Relaxed structures from a DFT study of these cases:
- W on Ga's site with added H near the interface of amorphous SiO2 on amorphous InGaZnO4 (model 2)
- W on Ga's site near the interface of amorphous SiO2 on amorphous InGaZnO4 (model 2)

They can include metastable forms and reference structures, such as a clean host or a free molecule. Learned potentials proposed many of the starting structures, and made any amorphous part.

A periodic cell (Ga19HIn20O150Si35WZn20, charge +3, net moment 1 μB), relaxed in r2SCAN:
246
Lattice="11 0 0 0 11 0 0 0 26.7144" pbc="T T T"
In 8.384 5.836 0.045
In 10.986 9.088 0.039
O 3.496 9.11 0.088
Zn 9.053 1.225 0.225
O 7.016 1.512 0.228
Zn 10.784 3.586 0.541
O 7.245 4.007 0.567
O 6.65 6.925 0.723
Zn 5.879 0.174 0.868
O 6.78 9.498 0.903
O 9.74 10.614 1.014
Ga 2.552 10.543 1.087
Zn 2.679 7.596 1.179
O 9.746 7.902 1.306
Zn 2.43 2.562 1.666
O 3.942 6.28 1.718
O 4.247 0.079 1.773
O 9.652 2.499 1.846
O 1.494 9.186 1.832
O 1.118 4.12 1.931
O 9.107 5.409 2.057
O 1.652 0.881 2.173
Zn 10.736 6.649 2.314
In 8.48 9.297 2.251
Zn 10.606 0.741 2.434
In 7.93 3.489 2.552
In 5.719 6.697 2.587
O 1.477 6.851 3.022
O 3.475 3.298 3.077
In 2.826 5.254 3.164
O 7.456 7.69 3.45
Ga 4.603 10.281 3.422
O 6.684 2.082 3.463
In 0.076 3.569 3.613
O 6.796 5.111 3.644
Ga 1.716 8.616 3.638
O 8.979 10.842 3.594
Ga 8.524 6.067 3.776
O 3.619 8.755 3.752
O 6.393 10.22 3.791
Zn 4.858 2.387 3.977
Zn 1.963 0.852 4.241
O 0.203 1.667 4.312
O 9.226 4.126 4.33
Ga 7.417 0.683 4.445
O 10.042 6.857 4.44
O 3.902 0.626 4.499
O 4.458 6.221 4.466
O 1.012 10.017 4.663
O 1.542 4.625 5.082
Zn 6.925 8.702 5.109
Zn 10.171 0.105 5.16
Ga 5.815 5.151 5.314
Ga 3.786 7.665 5.506
O 1.888 7.78 5.61
O 8.678 1.338 5.738
O 4.659 3.63 5.659
In 0.327 6.359 6
O 5.093 8.949 6.037
Ga 2.794 3.6 6.087
O 6.219 0.921 6.244
In 9.144 3.265 6.246
O 6.701 6.685 6.175
O 8.304 9.564 6.175
O 2.398 1.791 6.344
O 7.193 4.188 6.413
Ga 1.181 9.483 6.501
In 4.354 10.989 6.478
Zn 6.066 2.721 6.991
O 9.684 5.284 7.031
O 0.035 10.948 6.964
O 4.043 6.627 7.167
Zn 7.926 0.337 7.294
Ga 7.877 5.783 7.298
O 2.762 9.881 7.36
Ga 0.912 1.469 7.458
Zn 5.657 7.718 7.537
O 10.962 8.322 7.478
O 10.723 2.873 7.591
Ga 9.157 8.82 7.582
O 2.724 4.034 7.884
O 1.107 6.145 8.264
O 8.346 7.343 8.346
Ga 2.943 5.835 8.366
O 7.826 1.998 8.507
Zn 0.014 4.555 8.475
O 4.556 0.561 8.585
Zn 3.443 2.344 8.742
O 5.322 3.189 8.79
O 8.519 10.082 8.834
O 1.757 1.425 9.121
O 7.335 5.2 9.079
O 5.507 8.626 9.162
In 3.685 9.685 9.238
Ga 0.712 7.855 9.271
Ga 5.712 4.73 9.715
O 2.645 7.804 9.705
In 6.117 1.43 9.765
Ga 8.836 2.77 9.88
Ga 8.809 6.232 9.873
O 3.917 5.486 10.006
Zn 9.949 10.643 10.04
O 9.736 4.458 10.12
O 0.604 9.628 10.057
O 10.154 1.577 10.339
O 10.364 7.183 10.337
In 7.179 9.052 10.291
Ga 0.938 2.023 10.621
O 3.816 2.295 10.853
O 6.35 10.834 11.056
H 3.682 0.418 11.246
O 7.541 2.401 11.206
O 1.54 3.728 11.178
O 7.827 7.142 11.193
Ga 3.528 7.132 11.279
O 3.518 10.451 11.273
W 3.577 3.959 11.541
O 5.642 4.704 11.586
O 8.845 9.805 11.601
Zn 10.889 4.741 11.864
In 1.472 10.019 11.886
O 5.127 7.846 12.031
O 1.1 1.061 12.179
In 9.612 7.967 12.344
In 7.785 0.534 12.415
O 2.877 5.689 12.392
O 2.543 8.244 12.474
Zn 6.647 3.402 12.75
In 6.602 6.461 12.797
O 10.712 6.302 12.909
O 4.196 3.536 13.214
In 4.217 9.399 13.271
Zn 1.348 7.013 13.423
O 10.192 3.618 13.532
O 7.84 4.806 13.5
O 0.213 9.107 13.494
O 6.384 1.7 13.557
O 9.346 0.831 13.789
In 0.391 1.966 13.873
O 8.087 7.639 13.865
O 2.434 10.411 13.993
O 5.644 10.403 14.282
In 3.405 5.044 14.405
O 5.246 6.225 14.45
Si 9.005 4.231 14.514
O 1.987 3 14.749
Si 1.113 9.822 14.678
Si 5.671 0.932 14.811
O 0.214 0.086 15.229
Si 9.539 0.053 15.202
O 4.193 1.481 15.198
O 2.102 6.441 15.228
O 8.22 3.072 15.34
O 8.763 9.669 15.265
Si 8.095 8.203 15.386
O 3.966 8.2 15.601
O 9.666 5.146 15.692
Si 3.092 2.464 15.812
Si 5.267 7.198 15.767
O 6.55 8.131 15.888
O 1.375 8.84 15.916
O 6.595 1.18 16.132
O 3.879 3.922 16.204
Si 2.491 7.713 16.193
O 9.182 0.932 16.477
Si 7.957 1.98 16.504
O 8.936 7.43 16.506
O 5.004 6.185 16.991
O 2.387 1.885 17.102
Si 9.3 5.958 17.067
Si 4.595 4.702 17.497
O 2.618 7.473 17.749
O 8.052 5.261 17.832
O 5.868 3.871 17.939
O 8.046 2.61 17.974
O 10.47 6.141 18.161
O 0.417 0.711 18.336
Si 1.701 1.701 18.546
Si 7.377 3.964 18.534
O 3.536 4.777 18.674
O 1.228 3.115 19.164
Si 2.527 7.854 19.335
O 9.767 9.679 19.326
O 2.814 1.004 19.495
O 2.981 9.371 19.592
Si 10.699 10.994 19.606
Si 10.773 6.495 19.735
O 1.028 7.508 19.782
O 7.411 3.982 20.135
Si 3.698 5.324 20.212
O 3.519 6.917 20.171
O 9.778 1.071 20.401
Si 2.526 10.694 20.415
O 0.065 5.079 20.48
O 9.602 7.338 20.487
Si 1.145 3.868 20.604
O 0.931 10.587 20.593
O 5.172 5.1 20.743
Si 9.206 8.903 20.682
O 2.564 4.537 21.027
O 7.618 8.971 21.037
Si 6.483 4.448 21.392
O 0.855 2.724 21.708
O 3.216 10.885 21.843
O 7.681 0.478 21.944
Si 9.3 0.525 21.858
O 9.768 9.918 21.884
O 5.966 3.193 22.272
O 7.258 5.541 22.261
O 5.535 9.854 22.289
Si 7.13 9.962 22.255
O 9.961 1.45 23.004
Si 4.338 10.686 22.974
Si 0.386 2.216 23.161
O 9.568 4.998 23.363
O 8.817 7.417 23.387
O 4.948 1.082 23.513
Si 8.219 5.904 23.508
Si 5.372 2.627 23.645
O 7.723 9.692 23.752
O 1.348 1.212 24.024
O 4.009 3.385 24.179
O 0.435 3.486 24.151
O 3.726 9.889 24.238
O 0.917 6.016 24.265
Si 10.745 4.903 24.439
Si 8.822 8.683 24.393
O 6.505 2.853 24.797
O 3.207 7.341 24.815
O 7.512 5.648 24.911
O 10.238 9.252 24.852
Si 3.954 8.701 25.302
Si 2.03 6.376 25.382
O 5.553 8.432 25.422
Si 1.198 1.289 25.642
Si 3.48 3.542 25.693
O 8.138 8.159 25.811
O 2.731 4.957 25.904
O 10.205 4.932 25.998
O 10.795 1.887 26.198
O 2.406 2.359 26.233
O 1.487 10.834 26.288
Si 6.379 2.956 26.404
Si 6.694 8.274 26.529
O 1.283 7.158 26.599
O 4.762 3.21 26.691

A periodic cell (Ga19HIn20O150Si35WZn20, charge +1, net moment 1 μB), relaxed in r2SCAN:
246
Lattice="11 0 0 0 11 0 0 0 26.7144" pbc="T T T"
O 3.475 9.131 0.005
In 8.421 5.873 0.083
Zn 9.02 1.185 0.212
O 6.992 1.5 0.178
O 7.237 4.019 0.545
Zn 10.714 3.545 0.614
O 6.657 6.963 0.681
Zn 5.869 0.21 0.935
O 6.777 9.527 0.87
O 9.745 10.551 0.942
Ga 2.541 10.542 1.06
Zn 2.684 7.617 1.171
O 9.735 7.788 1.206
Zn 2.354 2.588 1.702
O 3.949 6.298 1.663
O 4.216 0.057 1.775
O 9.538 2.421 1.794
O 1.465 9.186 1.784
O 1.005 4.098 2.022
O 1.613 0.876 2.12
O 9.072 5.372 2.088
In 8.504 9.232 2.176
Zn 10.72 6.577 2.321
Zn 10.576 0.743 2.403
In 7.899 3.504 2.556
In 5.724 6.7 2.554
O 3.55 3.369 2.92
O 1.483 6.86 2.948
In 2.847 5.282 3.163
O 6.612 2.059 3.337
O 7.474 7.705 3.409
Ga 4.56 10.331 3.472
O 9.007 10.811 3.491
Ga 1.65 8.617 3.618
O 6.759 5.128 3.653
O 3.547 8.815 3.698
O 6.367 10.262 3.749
In 0.064 3.629 3.811
Ga 8.483 6.041 3.826
Zn 4.827 2.462 4.016
Ga 7.469 0.692 4.241
Zn 1.92 0.819 4.17
O 0.193 1.659 4.273
O 9.137 4.09 4.393
O 4.456 6.327 4.38
O 10.063 6.782 4.397
O 3.838 0.702 4.482
O 0.916 10.037 4.603
O 1.548 4.669 5.077
Zn 6.872 8.74 5.076
Zn 10.11 0.155 5.167
Ga 5.716 5.223 5.339
Ga 3.751 7.773 5.441
O 1.832 7.825 5.547
O 8.558 1.343 5.61
O 4.553 3.725 5.552
O 5.031 9.091 5.959
In 0.266 6.377 6.056
O 6.71 6.802 6.104
O 8.272 9.628 6.095
Ga 2.79 3.705 6.161
O 6.065 1.104 6.442
O 2.462 1.877 6.436
In 8.94 3.259 6.371
O 6.979 4.287 6.472
Ga 1.113 9.515 6.452
In 4.221 0.221 6.551
O 0.024 0.022 6.948
O 4.062 6.677 6.992
O 9.513 5.332 7.067
Zn 7.754 0.405 7.235
O 10.823 3.008 7.328
Ga 7.738 5.859 7.343
O 2.69 9.982 7.261
Ga 0.913 1.544 7.437
Zn 6.105 2.801 7.402
O 10.847 8.339 7.361
Zn 5.604 7.825 7.453
Ga 9.057 8.879 7.531
O 2.897 4.228 7.913
O 0.999 6.057 8.095
O 8.018 2.319 8.176
Ga 2.972 6.077 8.35
O 8.234 7.465 8.408
Zn 10.842 4.555 8.473
O 4.337 0.639 8.73
O 8.428 10.2 8.752
Zn 3.363 2.604 8.896
O 5.532 8.783 9.045
O 7.257 5.253 9.094
Ga 0.624 7.798 9.143
In 3.579 9.591 9.133
O 1.658 1.708 9.158
O 5.291 3.121 9.2
O 2.498 7.748 9.235
Ga 8.636 2.721 9.843
O 4.186 5.879 9.864
Ga 8.732 6.207 9.888
O 0.546 9.571 9.908
Ga 5.68 4.778 9.974
Zn 9.933 10.582 9.961
O 9.618 4.371 10.167
In 7.221 9.013 10.184
In 5.547 1.221 10.307
O 9.959 1.511 10.303
O 10.345 7.082 10.279
Ga 0.722 1.797 10.681
H 3.236 3.821 10.711
O 7.372 2.115 11.099
O 3.483 10.156 11.094
O 7.87 7.217 11.226
Ga 3.587 6.754 11.384
O 6.229 10.526 11.396
O 8.884 9.78 11.513
O 3.958 1.841 11.631
O 6.146 4.85 11.716
In 1.573 9.691 11.734
O 1.111 3.265 11.822
Zn 10.571 4.576 11.987
O 2.16 7.696 11.987
O 0.896 0.647 12.097
O 5.02 7.638 12.226
W 3.126 3.237 12.315
In 9.678 7.957 12.325
In 7.871 0.452 12.417
O 2.861 5.282 12.552
In 4.588 9.645 12.758
In 6.769 6.489 12.882
Zn 6.537 3.418 12.954
O 10.543 6.176 12.972
Zn 1.297 6.701 13.387
O 4.568 3.61 13.549
O 0.289 8.943 13.493
O 6.524 1.615 13.641
In 0.412 1.859 13.686
O 10.084 3.429 13.672
O 9.384 0.67 13.823
O 7.869 4.8 13.764
O 2.625 10.063 13.765
O 8.151 7.79 13.935
O 5.685 10.307 14.337
O 2.256 2.793 14.396
In 3.871 5.355 14.405
Si 1.281 9.708 14.551
Si 9.001 4.111 14.697
O 5.58 6.456 14.669
Si 5.817 0.81 14.886
O 0.429 0.048 15.085
O 2.322 6.534 15.158
Si 9.755 10.983 15.236
O 4.392 1.451 15.37
O 8.13 3.025 15.533
Si 8.259 8.192 15.503
O 9.101 9.569 15.534
Si 3.252 2.523 15.691
O 9.847 4.9 15.857
O 1.521 8.894 15.92
Si 5.477 7.356 16.028
O 4.138 8.261 15.963
O 6.796 0.897 16.194
O 3.948 4.009 16.168
Si 2.61 7.751 16.228
O 6.772 8.275 16.176
O 9.43 0.958 16.462
O 9.032 7.206 16.498
Si 8.067 1.818 16.591
O 2.336 2.086 16.934
O 5.211 6.187 17.14
Si 9.429 5.796 17.151
Si 4.718 4.687 17.496
O 2.507 7.361 17.771
O 5.954 3.775 17.914
O 8.212 5.077 17.949
O 8.073 2.392 18.095
O 0.492 0.751 18.25
O 10.585 6.098 18.235
Si 1.772 1.758 18.411
Si 7.444 3.798 18.576
O 3.643 4.723 18.669
O 1.304 3.114 19.161
O 2.917 0.989 19.28
Si 2.56 7.824 19.325
O 9.876 9.694 19.271
Si 10.791 0.032 19.526
O 3.034 9.351 19.515
Si 10.852 6.478 19.799
O 1.103 7.493 19.913
O 3.609 6.912 20.125
O 7.425 3.844 20.181
Si 3.782 5.318 20.183
O 9.861 1.096 20.329
Si 2.627 10.727 20.276
O 0.128 5.057 20.549
O 9.662 7.354 20.484
O 1.035 10.655 20.508
Si 1.229 3.858 20.606
Si 9.293 8.93 20.627
O 5.25 5.114 20.734
O 2.643 4.546 21.01
O 7.699 9.011 20.958
Si 6.505 4.384 21.406
O 0.966 2.706 21.707
O 3.336 10.954 21.696
Si 9.369 0.553 21.782
O 9.853 9.952 21.82
O 7.748 0.507 21.853
O 5.605 9.874 22.217
Si 7.198 9.993 22.179
O 5.905 3.151 22.258
O 7.289 5.451 22.294
O 10.003 1.479 22.938
Si 4.38 10.676 22.893
Si 0.437 2.217 23.146
O 8.784 7.411 23.344
O 9.593 4.996 23.391
O 4.968 1.041 23.531
Si 8.237 5.886 23.527
Si 5.349 2.6 23.653
O 7.798 9.733 23.67
O 1.361 1.199 24.02
O 0.463 3.479 24.14
O 3.713 9.82 24.088
O 3.974 3.336 24.174
O 0.933 5.999 24.26
Si 8.839 8.684 24.346
Si 10.768 4.885 24.469
O 6.497 2.879 24.773
O 3.235 7.312 24.773
O 10.283 9.186 24.79
O 7.552 5.671 24.943
Si 3.949 8.701 25.235
Si 2.056 6.366 25.365
O 5.554 8.47 25.369
Si 1.182 1.289 25.641
Si 3.468 3.52 25.699
O 8.125 8.229 25.761
O 2.744 4.949 25.894
O 10.231 4.908 26.023
O 10.772 1.877 26.179
O 2.38 2.361 26.236
O 1.481 10.828 26.255
Si 6.379 2.962 26.39
Si 6.687 8.313 26.488
O 1.312 7.165 26.563
O 4.761 3.194 26.667
In 0.006 9.047 26.711

A periodic cell (Ga19HIn20O150Si35WZn20, charge -1, net moment 1 μB), relaxed in r2SCAN:
246
Lattice="11 0 0 0 11 0 0 0 26.7144" pbc="T T T"
In 10.967 9.027 0.036
In 8.437 5.823 0.123
O 3.492 9.035 0.116
Zn 9.019 1.154 0.234
O 6.986 1.468 0.151
Zn 10.726 3.506 0.63
O 7.237 3.985 0.562
O 6.707 6.93 0.714
O 6.785 9.506 0.892
Zn 5.904 0.207 1.015
O 9.73 10.53 0.984
Ga 2.528 10.499 1.08
Zn 2.641 7.543 1.22
O 9.695 7.773 1.232
O 3.955 6.23 1.64
Zn 2.355 2.532 1.747
O 4.211 0.038 1.763
O 9.524 2.392 1.771
O 1.404 9.161 1.775
O 1.026 4.045 2.018
O 1.605 0.831 2.119
O 9.092 5.319 2.098
In 8.476 9.23 2.267
Zn 10.691 6.571 2.356
Zn 10.543 0.731 2.452
In 7.904 3.441 2.606
In 5.721 6.654 2.556
O 3.572 3.332 2.925
O 1.489 6.828 2.905
In 2.849 5.239 3.162
O 6.598 2.002 3.356
O 7.468 7.653 3.44
Ga 4.559 10.27 3.443
O 8.933 10.834 3.541
O 6.755 5.082 3.637
Ga 1.589 8.589 3.61
O 3.501 8.774 3.647
O 6.361 10.21 3.736
In 0.082 3.63 3.836
Ga 8.492 5.989 3.844
Zn 4.823 2.421 4.028
Zn 1.914 0.795 4.203
O 0.19 1.644 4.247
Ga 7.355 0.686 4.449
O 9.148 4.076 4.404
O 4.451 6.279 4.351
O 10.07 6.775 4.385
O 3.841 0.647 4.451
O 0.889 10.023 4.583
O 1.578 4.652 5.084
Zn 6.87 8.694 5.108
Zn 10.078 0.127 5.15
Ga 5.725 5.191 5.328
Ga 3.704 7.747 5.367
O 1.769 7.802 5.503
O 4.566 3.678 5.61
O 8.634 1.382 5.666
O 4.995 9.045 5.912
In 0.218 6.342 6.112
O 6.639 6.783 6.13
O 8.278 9.588 6.115
O 6.17 0.987 6.222
Ga 2.778 3.637 6.157
O 2.45 1.809 6.361
O 7.033 4.264 6.391
Ga 1.066 9.462 6.433
In 4.288 0.098 6.471
In 9.052 3.294 6.457
O 3.966 6.664 6.888
O 10.975 10.957 6.918
O 9.532 5.353 7.048
Zn 6.145 2.732 7.225
O 2.66 9.925 7.227
Zn 7.872 0.417 7.303
Ga 7.753 5.85 7.304
Ga 0.92 1.435 7.398
O 10.956 3.003 7.356
O 10.839 8.317 7.441
Zn 5.5 7.767 7.487
Ga 9.014 8.837 7.589
O 2.753 4.14 7.965
O 1.126 6.143 8.121
O 8.027 2.301 8.166
Ga 3.034 6.049 8.309
O 8.185 7.417 8.434
O 4.41 0.652 8.564
Zn 0.665 4.286 8.634
O 8.367 10.137 8.803
Zn 3.33 2.44 8.852
O 5.32 3.107 8.96
O 7.288 5.16 9.013
O 5.429 8.886 8.975
O 1.674 1.358 9.101
In 3.496 9.761 9.129
Ga 0.638 7.76 9.206
O 4.528 6.093 9.472
O 2.591 7.772 9.484
Ga 5.694 4.718 9.786
Ga 8.612 2.743 9.851
Ga 8.75 6.067 9.859
Zn 9.854 10.512 10.02
O 0.5 9.487 10.073
O 9.882 1.442 10.215
In 5.465 1.266 10.273
O 10.358 6.969 10.261
In 7.046 8.878 10.268
Ga 0.641 1.927 10.516
O 0.886 3.743 10.478
O 9.228 4.357 10.525
O 3.819 2.5 10.942
Ga 3.756 7.146 10.953
O 7.302 2.139 11.094
O 3.474 10.494 11.064
O 7.888 7.05 11.218
O 6.164 10.584 11.342
O 2.941 5.506 11.38
O 8.785 9.666 11.558
O 5.646 4.708 11.69
Zn 10.74 4.683 11.791
O 5.347 7.856 11.778
In 1.581 9.994 11.785
O 0.825 0.949 12.071
W 3.332 3.871 12.085
In 9.674 7.856 12.265
O 2.768 8.1 12.315
In 7.792 0.407 12.383
Zn 6.73 3.349 12.636
In 4.477 9.623 12.71
O 1.859 3.37 12.836
In 6.66 6.414 12.79
O 10.853 6.247 12.884
H 4.462 3.135 13.142
Zn 1.446 7.112 13.343
O 0.389 8.979 13.482
O 6.414 1.685 13.559
O 10.113 3.473 13.582
O 7.806 4.724 13.616
O 9.215 0.721 13.819
In 0.531 1.977 13.841
O 2.527 10.42 13.807
O 8.185 7.574 13.911
O 5.567 10.378 14.272
In 3.595 5.28 14.381
O 5.362 6.537 14.478
Si 8.992 4.105 14.573
Si 1.253 9.857 14.585
Si 5.688 0.897 14.789
O 0.269 0.086 15.088
O 4.27 1.599 15.186
O 2.241 6.67 15.221
Si 9.611 10.989 15.181
O 1.778 2.67 15.311
Si 8.238 8.129 15.426
O 9.04 9.521 15.374
O 8.181 3.02 15.475
O 9.737 5.005 15.735
Si 5.402 7.381 15.869
O 4.125 8.368 15.937
Si 3.184 2.471 15.983
O 6.728 8.251 16.019
O 1.557 9.069 15.958
O 6.633 1.018 16.128
O 3.923 4.013 16.203
Si 2.603 7.881 16.245
O 9.248 0.844 16.493
Si 7.971 1.834 16.536
O 8.985 7.274 16.565
O 5.188 6.218 17.001
Si 9.4 5.82 17.098
O 2.975 1.911 17.47
Si 4.685 4.758 17.473
O 2.549 7.5 17.797
O 8.221 5.079 17.933
O 7.982 2.412 18.046
O 5.913 3.868 17.953
O 10.582 6.082 18.185
O 0.67 0.744 18.361
Si 7.415 3.828 18.561
Si 1.945 1.743 18.68
O 3.631 4.864 18.67
O 1.348 3.153 19.204
O 9.874 9.715 19.253
Si 2.552 7.883 19.363
Si 10.819 0.025 19.552
O 3 9.407 19.623
Si 10.832 6.489 19.745
O 2.893 1.066 19.807
O 1.079 7.505 19.886
O 7.417 3.87 20.172
Si 3.779 5.386 20.203
O 3.593 6.981 20.189
O 9.862 1.098 20.317
O 9.628 7.364 20.418
O 0.115 5.089 20.535
Si 2.552 10.67 20.539
Si 1.231 3.908 20.638
Si 9.259 8.938 20.59
O 0.952 10.574 20.635
O 5.247 5.157 20.752
O 7.662 9.02 20.932
O 2.643 4.608 21.035
Si 6.504 4.406 21.405
O 0.95 2.752 21.731
O 7.727 0.511 21.84
Si 9.35 0.554 21.767
O 9.793 9.943 21.808
O 3.192 10.729 21.991
Si 7.19 9.992 22.18
O 5.904 3.172 22.256
O 7.298 5.459 22.302
O 5.594 9.87 22.261
O 9.993 1.475 22.92
Si 4.401 10.636 23.036
Si 0.426 2.212 23.157
O 8.788 7.416 23.342
O 9.604 4.998 23.392
O 4.987 1.058 23.521
Si 8.249 5.889 23.541
Si 5.358 2.617 23.657
O 7.8 9.732 23.664
O 1.348 1.18 24.011
O 3.977 3.34 24.172
O 0.448 3.461 24.159
O 0.94 5.978 24.254
O 3.827 9.859 24.312
Si 8.845 8.686 24.354
Si 10.769 4.874 24.482
O 6.506 2.892 24.772
O 3.223 7.309 24.789
O 10.287 9.191 24.797
O 7.579 5.67 24.959
Si 2.048 6.349 25.377
O 5.571 8.35 25.43
Si 3.98 8.638 25.352
Si 1.194 1.251 25.643
Si 3.465 3.499 25.703
O 8.139 8.236 25.763
O 2.74 4.929 25.888
O 10.238 4.88 26.031
O 10.781 1.833 26.175
O 2.387 2.332 26.213
O 1.516 10.788 26.238
Si 6.384 2.94 26.398
Si 6.725 8.281 26.533
O 1.287 7.136 26.562
O 4.764 3.174 26.659

A periodic cell (Ga19HIn20O150Si35WZn20, charge +2, net moment 2 μB), relaxed in r2SCAN:
246
Lattice="11 0 0 0 11 0 0 0 26.7144" pbc="T T T"
In 10.985 9.079 0.043
In 8.396 5.845 0.066
O 3.488 9.098 0.085
Zn 9.052 1.215 0.232
O 7.012 1.507 0.207
Zn 10.77 3.574 0.555
O 7.243 4.007 0.561
O 6.65 6.931 0.719
Zn 5.884 0.186 0.892
O 6.781 9.504 0.898
O 9.743 10.598 1.012
Ga 2.546 10.537 1.088
Zn 2.668 7.585 1.19
O 9.731 7.874 1.284
Zn 2.418 2.554 1.679
O 3.945 6.271 1.706
O 4.243 0.069 1.768
O 9.624 2.476 1.819
O 1.48 9.181 1.824
O 1.105 4.101 1.937
O 9.103 5.391 2.06
O 1.649 0.871 2.166
Zn 10.723 6.647 2.336
In 8.478 9.283 2.254
Zn 10.596 0.74 2.443
In 7.924 3.475 2.553
In 5.715 6.692 2.589
O 3.503 3.304 3.043
O 1.486 6.85 2.994
In 2.833 5.249 3.165
O 6.673 2.057 3.438
O 7.46 7.676 3.446
Ga 4.598 10.272 3.42
O 6.786 5.099 3.64
Ga 1.71 8.611 3.639
O 8.97 10.832 3.587
In 0.086 3.585 3.651
O 3.614 8.747 3.734
Ga 8.516 6.045 3.785
O 6.389 10.204 3.78
Zn 4.853 2.379 3.98
Zn 1.951 0.846 4.255
O 0.185 1.657 4.284
O 9.21 4.111 4.329
Ga 7.405 0.672 4.446
O 10.05 6.836 4.418
O 3.895 0.619 4.492
O 4.455 6.218 4.461
O 0.998 10.014 4.655
O 1.55 4.623 5.07
Zn 6.921 8.689 5.111
Zn 10.156 0.096 5.162
Ga 5.808 5.144 5.317
Ga 3.78 7.659 5.505
O 1.883 7.779 5.589
O 8.672 1.332 5.732
O 4.652 3.619 5.652
In 0.319 6.362 6.012
O 5.088 8.941 6.028
Ga 2.791 3.594 6.09
O 6.216 0.917 6.224
O 6.699 6.683 6.169
O 8.305 9.56 6.164
O 2.37 1.788 6.313
In 9.127 3.259 6.257
O 7.178 4.185 6.414
Ga 1.171 9.482 6.496
In 4.354 10.982 6.474
Zn 6.06 2.713 7.001
O 9.673 5.281 7.028
O 0.028 10.946 6.962
O 4.036 6.617 7.16
Zn 7.915 0.336 7.296
Ga 7.868 5.78 7.305
O 2.756 9.876 7.346
Ga 0.907 1.467 7.457
Zn 5.648 7.712 7.539
O 10.954 8.314 7.464
O 10.718 2.871 7.589
Ga 9.148 8.818 7.58
O 2.72 4.026 7.885
O 1.103 6.141 8.259
O 8.336 7.344 8.35
Ga 2.941 5.829 8.369
O 7.814 1.998 8.504
Zn 0.005 4.553 8.476
O 4.552 0.564 8.573
Zn 3.45 2.347 8.755
O 5.322 3.198 8.79
O 8.512 10.083 8.829
O 1.758 1.428 9.118
O 7.351 5.184 9.087
O 5.498 8.631 9.158
In 3.671 9.69 9.232
Ga 0.714 7.852 9.266
Ga 5.714 4.739 9.717
O 2.648 7.795 9.697
In 6.098 1.432 9.783
Ga 8.831 2.773 9.872
Ga 8.812 6.232 9.875
O 3.908 5.476 10.015
O 0.612 9.632 10.037
Zn 9.948 10.639 10.029
O 9.746 4.456 10.13
O 10.148 1.575 10.335
O 10.367 7.185 10.339
In 7.172 9.053 10.291
Ga 0.928 2.023 10.614
O 3.848 2.287 10.856
O 6.343 10.83 11.079
H 3.662 0.454 11.234
O 7.547 2.402 11.211
O 1.552 3.722 11.19
O 7.833 7.142 11.2
Ga 3.535 7.139 11.273
O 3.508 10.483 11.27
W 3.559 3.959 11.543
O 5.644 4.715 11.593
O 8.857 9.81 11.603
Zn 10.876 4.75 11.863
In 1.458 10.024 11.879
O 5.135 7.859 12.025
O 1.101 1.068 12.178
In 9.615 7.969 12.343
In 7.801 0.541 12.411
O 2.884 5.711 12.399
O 2.552 8.267 12.462
Zn 6.652 3.407 12.735
In 6.6 6.465 12.795
O 10.72 6.308 12.919
O 4.176 3.537 13.215
In 4.236 9.452 13.211
Zn 1.361 7.031 13.409
O 10.188 3.626 13.54
O 7.833 4.809 13.522
O 0.227 9.111 13.512
O 6.397 1.713 13.569
O 9.352 0.838 13.805
In 0.394 1.975 13.869
O 8.092 7.639 13.876
O 2.448 10.425 13.998
O 5.641 10.412 14.299
In 3.409 5.067 14.398
Si 9.005 4.235 14.522
O 5.25 6.242 14.463
Si 1.132 9.835 14.685
Si 5.679 0.944 14.816
O 1.982 3.012 14.766
O 0.225 0.092 15.243
Si 9.553 0.056 15.211
O 4.204 1.501 15.205
O 2.104 6.46 15.234
O 8.777 9.671 15.279
O 8.233 3.077 15.362
Si 8.102 8.207 15.392
O 3.975 8.212 15.641
O 9.671 5.15 15.701
Si 3.1 2.482 15.812
Si 5.274 7.214 15.779
O 6.561 8.142 15.905
O 1.391 8.864 15.936
O 6.599 1.184 16.145
O 3.886 3.941 16.207
Si 2.497 7.725 16.201
O 9.187 0.926 16.493
Si 7.964 1.977 16.514
O 8.939 7.434 16.52
O 5.026 6.196 17.008
O 2.412 1.897 17.113
Si 9.307 5.962 17.072
Si 4.606 4.713 17.496
O 8.067 5.259 17.848
O 2.605 7.465 17.761
O 5.874 3.874 17.944
O 8.05 2.605 17.988
O 10.48 6.147 18.166
O 0.431 0.716 18.336
Si 1.714 1.708 18.547
Si 7.383 3.963 18.539
O 3.548 4.781 18.678
O 1.234 3.119 19.166
Si 2.527 7.854 19.34
O 9.777 9.681 19.321
O 2.82 1.008 19.503
O 2.982 9.372 19.596
Si 10.707 10.998 19.601
Si 10.777 6.498 19.739
O 1.031 7.51 19.804
O 7.412 3.985 20.142
Si 3.704 5.328 20.214
O 3.523 6.922 20.177
O 9.781 1.074 20.392
Si 2.53 10.697 20.419
O 0.066 5.08 20.485
O 9.601 7.341 20.485
Si 1.148 3.871 20.606
O 0.934 10.593 20.595
Si 9.21 8.907 20.676
O 5.173 5.107 20.757
O 2.566 4.543 21.028
O 7.62 8.978 21.027
Si 6.483 4.446 21.399
O 0.86 2.722 21.705
Si 9.301 0.53 21.849
O 3.219 10.885 21.846
O 7.682 0.483 21.93
O 9.77 9.923 21.876
Si 7.133 9.966 22.248
O 5.961 3.184 22.265
O 7.256 5.532 22.277
O 5.538 9.855 22.284
O 9.96 1.455 22.994
Si 4.342 10.682 22.977
Si 0.388 2.216 23.16
O 9.572 5.003 23.365
O 8.809 7.421 23.38
O 4.955 1.077 23.516
Si 8.222 5.905 23.518
Si 5.371 2.625 23.645
O 7.731 9.702 23.741
O 1.347 1.207 24.017
O 0.437 3.486 24.144
O 4.005 3.379 24.171
O 3.727 9.881 24.234
O 0.92 6.012 24.258
Si 10.748 4.901 24.444
Si 8.822 8.686 24.391
O 6.508 2.863 24.787
O 3.211 7.335 24.802
O 10.243 9.243 24.846
O 7.526 5.655 24.926
Si 3.952 8.695 25.304
Si 2.034 6.374 25.376
O 5.552 8.433 25.418
Si 1.198 1.283 25.639
Si 3.478 3.536 25.689
O 8.132 8.173 25.803
O 2.734 4.954 25.893
O 10.21 4.925 26
O 10.793 1.88 26.184
O 2.405 2.354 26.221
O 1.492 10.828 26.277
Si 6.382 2.957 26.398
Si 6.692 8.28 26.529
O 1.286 7.158 26.586
O 4.764 3.205 26.677
